Relaxed surfaces of ThCoGe2 (Cmcm)

Miller indices refer to the conventional cell with roughly a = 4.2 Å, b = 16.6 Å, c = 4.2 Å. A slab's termination, or an adsorbate's site, needn't be the most stable one. Unless it was free, the lattice is the bulk crystal's, which may come from another functional.

A (131) slab (6 Co, 12 Ge and 6 Th atoms), relaxed in RPBE:
24
Lattice="6.0169 0 0 1.5751 9.5646 0 0 0 22.4658" pbc="T T F"
Co 5.225 4.166 8.379
Ge 5.015 6.507 8.366
Ge 6.898 8.32 8.365
Ge 0.875 2.515 8.523
Ge 3.458 2.592 8.48
Th 2.084 5.428 8.583
Th 3.779 9.307 8.944
Co 5.129 0.978 9.182
Co 2.173 2.932 10.692
Th 5.148 4.064 10.888
Ge 3.845 6.924 10.88
Ge 0.551 1.229 11.217
Ge 3.796 1.241 11.249
Ge 2.078 5.109 11.586
Th 6.792 7.97 11.578
Co 3.749 9.101 11.774
Co 5.235 1.491 13.283
Th 2.143 2.727 13.522
Th 3.839 6.606 13.882
Ge 5.047 9.519 13.943
Ge 2.465 9.442 13.985
Ge 5.041 3.714 14.101
Ge 6.925 5.527 14.099
Co 6.714 7.868 14.086

A (131) slab with H added as an adsorbate (6 Co, 12 Ge, 1 H and 6 Th atoms), relaxed in RPBE with the first 13 atoms held:
25
Lattice="6.0169 0 0 1.5751 9.5646 0 0 0 22.4658" pbc="T T F"
Co 5.225 4.166 7.129
Ge 5.015 6.507 7.116
Ge 6.898 8.32 7.115
Ge 3.458 2.592 7.23
Ge 0.875 2.515 7.273
Th 2.084 5.428 7.333
Th 3.779 9.307 7.694
Co 5.129 0.978 7.932
Co 2.173 2.932 9.442
Th 5.148 4.064 9.638
Ge 3.845 6.924 9.63
Ge 0.551 1.229 9.967
Ge 3.796 1.241 9.999
Ge 2.072 5.113 10.334
Th 6.797 7.976 10.307
Co 3.734 9.093 10.579
Co 5.244 1.649 11.946
Th 2.12 2.702 12.283
Ge 3.569 0.022 12.593
Th 3.867 6.7 12.685
Ge 2.295 9.443 12.748
Ge 0.964 5.514 12.823
Ge 5.025 3.803 12.853
Co 6.583 7.781 13.123
H 5.545 7.315 14.21
